Relaxed surfaces of Li2VTi3N6 (C2/m)

Miller indices refer to the conventional cell with roughly a = 5.1 Å, b = 8.8 Å, c = 5.1 Å, beta = 109.5°. A slab's termination, or an adsorbate's site, needn't be the most stable one. Unless it was free, the lattice is the bulk crystal's, which may come from another functional.

A (10-1) slab (10 Li, 30 N, 15 Ti and 5 V atoms), relaxed in PBEsol:
60
Lattice="5.8171 0 0 0 8.8218 0 0 0 23.0808" pbc="T T F"
N 4.393 3.07 7.311
N 4.393 5.752 7.311
N 1.63 0 7.415
Li 0.032 1.453 7.357
N 1.498 2.99 7.437
N 1.498 5.831 7.437
Li 0.032 7.369 7.357
N 4.285 0 7.509
Ti 2.941 1.457 7.499
Ti 2.941 7.365 7.499
Ti 2.854 4.411 7.561
V 5.605 4.411 7.593
N 2.877 1.443 9.392
N 5.802 4.411 9.412
N 2.877 7.379 9.392
Ti 1.419 0 9.452
V 4.424 0 9.458
N 5.791 1.398 9.507
Ti 1.417 2.866 9.476
Li 4.313 2.93 9.499
N 2.785 4.411 9.501
Li 4.313 5.892 9.499
Ti 1.417 5.956 9.476
N 5.791 7.424 9.507
N 4.344 0 11.472
Li 2.828 1.448 11.54
Ti 5.737 1.488 11.54
N 1.368 3.009 11.476
V 2.828 4.411 11.54
Ti 5.737 4.411 11.54
N 1.368 5.813 11.476
Ti 5.737 7.334 11.54
Li 2.828 7.374 11.54
N 1.312 0 11.609
N 4.288 3.009 11.604
N 4.288 5.813 11.604
V 1.232 0 13.623
Ti 4.238 0 13.629
N 5.683 1.398 13.574
Li 1.344 2.93 13.582
Ti 4.24 2.866 13.605
N 2.872 4.411 13.58
Li 1.344 5.892 13.582
Ti 4.24 5.956 13.605
N 5.683 7.424 13.574
N 2.779 1.443 13.689
N 5.672 4.411 13.668
N 2.779 7.379 13.689
V 0.052 4.411 15.487
Ti 2.802 4.411 15.52
N 1.371 0 15.571
Ti 2.715 1.457 15.582
N 4.159 2.99 15.644
N 4.159 5.831 15.644
Ti 2.715 7.365 15.582
N 4.027 0 15.666
Li 5.625 1.453 15.724
Li 5.625 7.369 15.724
N 1.264 3.07 15.769
N 1.264 5.752 15.769

A (131) slab (10 Li, 30 N, 15 Ti and 5 V atoms), relaxed in PBEsol:
60
Lattice="6.5127 0 0 2.518 7.8777 0 0 0 23.0733" pbc="T T F"
N 4.846 5.066 7.317
N 3.63 7.462 7.291
N 3.688 0.972 7.418
Li 1.69 1.645 7.356
N 2.431 3.699 7.41
Li 6.844 4.303 7.372
N 7.479 6.321 7.423
Ti 5.557 0.343 7.506
N 6.138 2.269 7.521
Ti 4.249 3.01 7.485
Ti 2.883 5.599 7.526
V 5.33 6.836 7.576
N 5.509 0.364 9.39
V 6.257 2.342 9.389
N 4.241 2.921 9.372
Ti 2.255 3.597 9.435
N 5.487 6.915 9.399
Ti 3.57 1.024 9.507
N 1.598 1.706 9.507
N 6.842 4.209 9.508
Li 4.846 4.91 9.496
N 2.823 5.562 9.482
Ti 7.441 6.206 9.479
Li 3.486 7.565 9.51
Li 5.521 0.312 11.522
N 3.495 0.941 11.549
Ti 1.595 1.631 11.537
N 6.208 2.322 11.524
N 2.204 3.673 11.484
Ti 6.753 4.257 11.549
V 2.854 5.57 11.537
N 7.421 6.172 11.479
Ti 5.467 6.883 11.524
Li 4.181 2.95 11.551
N 4.799 4.968 11.595
N 3.503 7.467 11.589
N 1.592 1.557 13.566
Ti 6.132 2.239 13.567
Li 2.222 3.575 13.563
Ti 4.78 4.934 13.595
N 2.884 5.578 13.591
Li 7.374 6.231 13.577
N 5.379 6.931 13.565
Ti 3.452 7.544 13.639
N 5.461 0.342 13.702
V 3.445 0.92 13.684
N 4.193 2.898 13.683
N 6.733 4.225 13.675
V 6.891 4.305 15.497
Ti 2.825 5.541 15.548
Ti 5.453 0.253 15.589
N 3.564 0.993 15.553
Ti 4.145 2.919 15.567
Li 1.499 1.618 15.717
N 6.014 2.29 15.655
N 4.741 4.82 15.65
Li 5.376 6.837 15.701
N 3.276 7.441 15.664
N 2.078 3.678 15.782
N 7.374 6.074 15.756
